Relaxed surfaces of MnPd2Zn (Pmma)

Miller indices refer to the conventional cell with roughly a = 5.4 Å, b = 4.1 Å, c = 5.2 Å. A slab's termination, or an adsorbate's site, needn't be the most stable one. Unless it was free, the lattice is the bulk crystal's, which may come from another functional.

A (210) slab (10 Mn, 20 Pd and 10 Zn atoms), relaxed in r2SCAN:
40
Lattice="5.3115 0 0 0 9.6874 0 0 0 23.3487" pbc="T T F"
Mn 0.016 1.614 7.018
Mn 5.295 6.458 7.018
Pd 2.683 1.623 7.188
Zn 3.726 4.058 7.176
Pd 2.628 6.467 7.188
Zn 1.584 8.901 7.176
Pd 1.062 4.064 7.271
Pd 4.248 8.908 7.271
Pd 1.085 0.722 9.385
Zn 3.756 0.745 9.424
Mn 5.284 3.122 9.405
Pd 2.634 3.161 9.432
Zn 1.555 5.588 9.424
Pd 4.226 5.566 9.385
Mn 0.026 7.966 9.405
Pd 2.677 8.005 9.433
Zn 1.531 2.289 11.674
Pd 4.191 2.289 11.674
Mn 0 4.711 11.674
Pd 2.656 4.711 11.674
Pd 1.121 7.133 11.675
Zn 3.781 7.133 11.675
Mn 0 9.554 11.674
Pd 2.656 9.554 11.674
Pd 2.635 1.416 13.916
Mn 5.285 1.456 13.944
Zn 3.757 3.833 13.925
Mn 0.027 6.299 13.944
Pd 2.678 6.26 13.917
Zn 1.555 8.677 13.925
Pd 1.086 3.855 13.964
Pd 4.227 8.699 13.964
Pd 1.064 0.514 16.078
Pd 4.249 5.358 16.078
Zn 3.727 0.52 16.172
Pd 2.684 2.955 16.16
Zn 1.585 5.363 16.173
Pd 2.628 7.798 16.161
Mn 0.017 2.964 16.331
Mn 5.296 7.808 16.331

A (012) slab (10 Mn, 20 Pd and 10 Zn atoms), relaxed in r2SCAN:
40
Lattice="5.5157 0 0 0 9.5726 0 0 0 23.494" pbc="T T F"
Zn 4.137 5.842 7.201
Pd 4.137 0.992 7.261
Mn 0.004 3.266 7.33
Mn 2.754 3.266 7.33
Pd 2.761 8.054 7.395
Pd 5.514 8.054 7.395
Zn 1.379 0.762 7.495
Pd 1.379 5.544 7.511
Pd 4.136 4.337 9.351
Zn 4.137 9.114 9.378
Pd 0.004 1.834 9.542
Pd 2.753 1.835 9.542
Mn 0.001 6.63 9.534
Mn 2.755 6.63 9.534
Zn 1.379 4.106 9.719
Pd 1.379 8.9 9.748
Zn 4.137 2.884 11.558
Pd 4.137 7.664 11.575
Mn 0 0.365 11.747
Mn 2.758 0.365 11.747
Pd 0 5.152 11.747
Pd 2.758 5.152 11.747
Pd 1.379 2.639 11.919
Zn 1.379 7.42 11.936
Pd 4.137 1.404 13.746
Zn 4.137 6.197 13.775
Mn 2.76 3.674 13.96
Mn 5.515 3.674 13.96
Pd 2.762 8.469 13.952
Pd 5.512 8.469 13.952
Zn 1.379 1.19 14.116
Pd 1.379 5.967 14.143
Pd 4.136 4.759 15.983
Zn 4.137 9.542 15.999
Pd 0.002 2.249 16.099
Pd 2.755 2.249 16.099
Mn 2.761 7.037 16.164
Mn 5.511 7.037 16.164
Pd 1.379 9.312 16.233
Zn 1.379 4.462 16.293

A (110) slab (16 Mn, 32 Pd and 16 Zn atoms), relaxed in r2SCAN:
64
Lattice="5.3115 0 0 0 13.6057 0 0 0 27.194" pbc="T T F"
Zn 1.573 0.003 7.328
Pd 4.282 0.051 7.383
Mn 5.298 11.263 7.83
Mn 5.241 4.293 7.923
Pd 2.641 11.332 7.985
Pd 2.577 4.437 8.096
Pd 1.038 2.123 8.738
Zn 3.748 9.052 8.726
Zn 3.686 2.199 8.75
Pd 1.087 9.101 8.838
Mn 0.058 6.707 9.34
Pd 2.731 6.786 9.486
Mn 0.009 13.475 9.675
Pd 2.673 13.524 9.655
Pd 4.222 11.182 10.339
Zn 1.56 4.464 10.406
Pd 4.242 4.488 10.375
Zn 1.553 11.238 10.384
Pd 2.649 2.178 11.188
Mn 5.309 2.166 11.186
Pd 2.645 8.939 11.171
Mn 5.293 8.901 11.16
Pd 1.088 6.634 11.909
Zn 3.751 6.648 11.943
Pd 1.128 13.501 12.045
Zn 3.78 13.496 12.04
Mn 0.01 4.373 12.825
Pd 2.664 4.38 12.813
Mn 0.012 11.183 12.756
Pd 2.676 11.191 12.757
Zn 1.555 2.108 13.627
Pd 4.207 2.098 13.616
Zn 1.555 8.883 13.567
Pd 4.207 8.893 13.578
Mn 0.01 6.618 14.37
Pd 2.664 6.611 14.382
Mn 0.012 13.414 14.438
Pd 2.676 13.406 14.437
Pd 1.128 11.095 15.15
Zn 3.78 11.101 15.155
Zn 3.751 4.343 15.252
Pd 1.088 4.357 15.286
Pd 2.645 2.052 16.023
Mn 5.293 2.09 16.034
Pd 2.649 8.813 16.006
Mn 5.31 8.825 16.008
Zn 1.56 6.527 16.788
Pd 4.242 6.503 16.819
Zn 1.553 13.358 16.81
Pd 4.222 13.415 16.856
Mn 0.009 11.122 17.519
Pd 2.673 11.073 17.539
Pd 2.73 4.205 17.708
Mn 0.058 4.284 17.854
Pd 1.087 1.89 18.356
Zn 3.686 8.792 18.444
Zn 3.748 1.939 18.469
Pd 1.038 8.868 18.456
Pd 2.577 6.554 19.098
Pd 2.641 13.265 19.209
Mn 5.241 6.698 19.271
Mn 5.298 13.334 19.365
Pd 4.282 10.94 19.811
Zn 1.573 10.988 19.867
